Relaxed structures from a DFT study of one Ag atom on free-standing graphene with a single C vacancy, at 6% biaxial tension

They can include metastable forms and reference structures, such as a clean host or a free molecule. Learned potentials proposed many of the starting structures, and made any amorphous part.

A slab (AgC71, net moment 1 μB), relaxed in r2SCAN+rVV10:
72
Lattice="15.6122 0 0 -7.8061 13.5206 0 0 0 14" pbc="T T F"
C 2.631 1.52 6.412
C 5.222 1.5 6.37
C 7.805 1.501 6.365
C 10.388 1.5 6.37
C 12.979 1.52 6.411
C 3.907 2.257 6.38
C 6.508 2.254 6.367
C 9.102 2.254 6.367
C 11.702 2.257 6.38
C -1.316 2.355 6.418
C 1.314 2.355 6.418
C -1.325 3.832 6.373
C 1.323 3.832 6.373
C 3.91 3.774 6.37
C 6.507 3.758 6.367
C 9.103 3.758 6.367
C 11.7 3.774 6.37
C -2.62 4.548 6.365
C 2.618 4.548 6.365
C 5.205 4.511 6.367
C 7.805 4.507 6.367
C 10.405 4.511 6.367
C -0.001 4.56 6.369
C -2.609 6.03 6.361
C -0.001 6.04 6.361
C 2.607 6.03 6.361
C 5.201 6.01 6.365
C 7.805 6.006 6.367
C 10.408 6.01 6.365
C -3.903 6.762 6.362
C -1.303 6.777 6.359
C 1.3 6.777 6.36
C 3.9 6.761 6.362
C 6.502 6.757 6.367
C 9.108 6.757 6.367
C -3.889 8.247 6.361
C 3.887 8.247 6.361
C 6.492 8.247 6.37
C 9.117 8.247 6.37
C -1.297 8.266 6.359
C 1.295 8.265 6.359
C -5.179 8.979 6.365
C -2.59 9.005 6.359
C -0.002 9.014 6.359
C 2.587 9.005 6.359
C 5.176 8.978 6.365
C 7.805 9.007 6.38
C -5.151 10.458 6.373
C -2.577 10.501 6.361
C -0.001 10.511 6.359
C 2.575 10.501 6.36
C 5.148 10.458 6.373
C 7.805 10.481 6.412
C -6.426 11.204 6.418
C -3.859 11.241 6.369
C 3.856 11.241 6.368
C 6.423 11.204 6.418
C -1.288 11.26 6.36
C 1.285 11.259 6.359
C -3.827 12.751 6.373
C -1.281 12.764 6.361
C 1.279 12.764 6.361
C 3.825 12.751 6.373
C -5.111 13.483 6.419
C -2.56 13.515 6.365
C -0.001 13.519 6.362
C 2.557 13.515 6.365
C 5.108 13.482 6.418
C -0.001 1.788 6.506
C -6.26 12.627 6.506
C 6.257 12.627 6.506
Ag 15.61 0.001 7.641
